Relaxed point defects in In2O3 (Ia-3)

Each is one defect in a periodic cell, named by the atoms that it adds and removes. Nearby atoms may have rearranged, and its site needn't be the most stable one. Unless it was free, the lattice is the bulk crystal's, which may come from another functional.

One interstitial B atom (BIn32O48, charge +3), loosely relaxed in r2SCAN:
81
Lattice="0 0 -10.1578 0 10.1578 0 10.1578 0 0" pbc="T T T"
O 3.715 1.338 -9.197
O 6.467 3.757 -9.196
O 1.417 6.474 -9.191
O 8.707 8.755 -9.196
O 6.528 1.031 -8.793
O 0.91 3.67 -8.823
O 8.779 5.989 -8.766
O 6.018 6.492 -8.814
O 4.102 8.705 -8.837
O 3.689 4.098 -8.737
O 9.753 0.933 -8.451
O 1.271 9.337 -8.54
In 5.068 2.585 -7.967
In 10.094 7.471 -8
B 0.44 0.002 -7.623
In 3.098 0.001 -7.62
In 7.895 0 -7.619
In 2.184 5.079 -7.619
In 7.234 5.079 -7.619
In 5.066 7.574 -7.272
In 10.096 2.686 -7.238
O 9.759 9.23 -6.792
O 1.272 0.83 -6.706
O 8.78 4.169 -6.471
O 3.689 6.061 -6.5
O 4.103 1.454 -6.401
O 6.018 3.665 -6.424
O 0.909 6.49 -6.414
O 6.528 9.126 -6.445
O 8.706 1.403 -6.042
O 1.418 3.687 -6.045
O 6.466 6.401 -6.041
O 3.714 8.822 -6.043
In 5.087 0.017 -5.052
In 2.575 2.233 -5.051
In 7.573 2.921 -5.06
In 5.03 5.081 -5.077
In 2.515 7.306 -5.079
In 0.001 5.067 -5.04
In 10.074 0.106 -4.92
In 7.435 7.859 -4.908
O 6.495 1.346 -4.108
O 3.634 3.763 -4.102
O 8.719 6.426 -4.118
O 1.375 8.854 -4.099
O 0.992 1.479 -3.763
O 3.723 0.978 -3.671
O 9.17 3.655 -3.721
O 6.39 4.126 -3.653
O 1.333 6.057 -3.664
O 4.082 6.519 -3.745
O 5.966 8.751 -3.693
O 8.742 9.157 -3.7
In 5.042 2.566 -2.899
In 0.002 7.59 -2.894
In 2.223 0 -2.541
In 7.212 0 -2.54
In 2.863 5.08 -2.54
In 7.934 5.078 -2.54
In 0.002 2.568 -2.187
In 5.041 7.591 -2.18
O 8.743 0.999 -1.382
O 5.967 1.407 -1.386
O 1.332 4.103 -1.416
O 6.391 6.033 -1.428
O 9.17 6.503 -1.359
O 3.722 9.181 -1.41
O 4.081 3.639 -1.335
O 0.992 8.679 -1.319
O 1.376 1.304 -0.983
O 8.719 3.73 -0.961
O 3.634 6.394 -0.978
O 6.495 8.811 -0.972
In 7.437 2.296 -0.17
In 10.074 10.052 -0.161
In 2.514 2.853 -0.001
In 0 5.091 -0.039
In 5.031 5.076 -0.003
In 7.574 7.237 -0.019
In 2.576 7.924 -0.031
In 5.088 10.141 -0.029

One interstitial B atom (BIn32O48, charge +1), loosely relaxed in r2SCAN:
81
Lattice="0 0 -10.1578 0 10.1578 0 10.1578 0 0" pbc="T T T"
In 5.147 0.016 -10.131
In 2.576 2.935 -10.083
In 0.031 5.148 -10.147
In 5.039 5.078 -10.143
In 7.497 7.14 -10.07
B 0.685 0.679 -9.476
O 3.751 1.388 -9.184
O 6.511 3.766 -9.194
O 1.405 6.605 -9.14
O 8.671 8.722 -9.121
O 9.681 1.217 -8.898
O 1.262 9.674 -8.938
O 6.606 1.025 -8.76
O 0.978 3.75 -8.775
O 5.977 6.475 -8.773
O 4.064 8.783 -8.8
O 3.748 4.142 -8.684
O 8.8 6.015 -8.714
In 5.136 2.574 -7.943
In 10.094 7.593 -7.901
In 2.939 0.08 -7.585
In 2.22 5.136 -7.59
In 7.276 5.07 -7.576
In 8.033 10.147 -7.596
In 5.082 7.646 -7.256
In 0.081 2.577 -7.226
O 8.849 4.098 -6.509
O 3.765 6.073 -6.486
O 6.442 9.208 -6.521
O 1.391 0.978 -6.411
O 4.143 1.48 -6.415
O 6.075 3.678 -6.399
O 0.97 6.513 -6.4
O 9.215 8.751 -6.357
O 8.784 1.363 -6.098
O 3.658 8.849 -6.065
O 1.481 3.748 -6.022
O 6.523 6.441 -6.038
In 5.08 0.021 -5.125
In 7.646 2.908 -5.084
In 0.021 5.04 -5.087
In 5.105 5.104 -5.061
In 2.589 7.275 -5.095
In 7.619 7.965 -5.057
In 0.017 0.031 -5.015
In 2.575 2.22 -5.026
O 6.476 1.392 -4.186
O 1.45 8.8 -4.151
O 3.678 3.764 -4.09
O 8.752 6.405 -4.127
O 6.039 8.751 -3.76
O 3.766 0.969 -3.651
O 9.208 3.645 -3.723
O 1.393 5.975 -3.69
O 4.127 6.522 -3.723
O 1.025 1.403 -3.555
O 6.442 4.127 -3.642
O 8.865 9.206 -3.493
In 0.097 7.495 -3.025
In 5.07 2.588 -2.888
In 7.138 0.094 -2.665
In 2.266 10.092 -2.572
In 2.908 5.079 -2.518
In 7.965 5.109 -2.546
In 5.109 7.618 -2.199
In 10.145 2.569 -2.133
O 8.719 1.049 -1.492
O 6.012 1.45 -1.363
O 1.364 4.062 -1.38
O 6.405 6.037 -1.413
O 1.049 8.668 -1.443
O 3.806 9.214 -1.413
O 4.097 3.655 -1.314
O 9.206 6.664 -1.302
O 3.644 6.44 -0.957
O 6.659 8.861 -0.959
O 8.75 3.807 -0.949
In 9.302 9.301 -0.869
O 1.22 1.255 -0.483
In 7.588 2.267 -0.072
In 2.57 8.029 -0.018

One interstitial B atom (BIn32O48, charge +2, atomic moments summing to 0.7 μB), loosely relaxed in r2SCAN:
81
Lattice="0 0 -10.1578 0 10.1578 0 10.1578 0 0" pbc="T T T"
In 5.147 0.02 -10.134
In 2.575 2.941 -10.082
In 0.028 5.148 -10.143
In 5.037 5.079 -10.143
In 7.494 7.135 -10.065
B 0.688 0.683 -9.474
O 3.751 1.392 -9.187
O 6.511 3.764 -9.195
O 1.4 6.61 -9.145
O 8.68 8.72 -9.131
O 9.681 1.22 -8.896
O 1.264 9.676 -8.938
O 6.611 1.02 -8.765
O 0.976 3.752 -8.772
O 5.976 6.474 -8.771
O 4.069 8.786 -8.804
O 3.746 4.144 -8.685
O 8.798 6.014 -8.713
In 5.134 2.576 -7.945
In 10.093 7.589 -7.9
In 2.943 0.081 -7.587
In 2.219 5.134 -7.588
In 7.274 5.068 -7.574
In 8.035 10.147 -7.597
In 5.081 7.644 -7.255
In 0.083 2.575 -7.221
O 8.849 4.095 -6.507
O 3.764 6.073 -6.488
O 6.447 9.206 -6.521
O 1.394 0.976 -6.41
O 4.146 1.478 -6.417
O 6.074 3.676 -6.401
O 0.969 6.512 -6.401
O 9.215 8.75 -6.359
O 8.788 1.359 -6.094
O 3.66 8.848 -6.067
O 1.479 3.746 -6.019
O 6.523 6.44 -6.037
In 5.081 0.021 -5.127
In 7.645 2.908 -5.084
In 0.021 5.037 -5.086
In 5.102 5.102 -5.062
In 2.59 7.273 -5.097
In 7.617 7.962 -5.056
In 0.021 0.028 -5.015
In 2.577 2.218 -5.028
O 6.475 1.393 -4.187
O 1.451 8.797 -4.151
O 3.677 3.763 -4.091
O 8.752 6.406 -4.125
O 6.042 8.751 -3.759
O 3.765 0.968 -3.652
O 9.206 3.644 -3.718
O 1.394 5.974 -3.691
O 4.127 6.522 -3.724
O 1.02 1.398 -3.551
O 6.44 4.127 -3.642
O 8.868 9.203 -3.477
In 0.1 7.492 -3.03
In 5.068 2.59 -2.89
In 7.134 0.098 -2.669
In 2.267 10.09 -2.576
In 2.909 5.079 -2.52
In 7.963 5.109 -2.548
In 5.109 7.616 -2.202
In 10.146 2.567 -2.13
O 8.719 1.037 -1.483
O 6.012 1.45 -1.365
O 1.36 4.067 -1.377
O 6.406 6.04 -1.413
O 1.038 8.678 -1.444
O 3.805 9.213 -1.414
O 4.096 3.657 -1.315
O 9.203 6.68 -1.3
O 3.644 6.445 -0.959
O 6.678 8.864 -0.961
O 8.749 3.805 -0.95
In 9.297 9.297 -0.871
O 1.222 1.26 -0.482
In 7.586 2.267 -0.073
In 2.568 8.033 -0.017
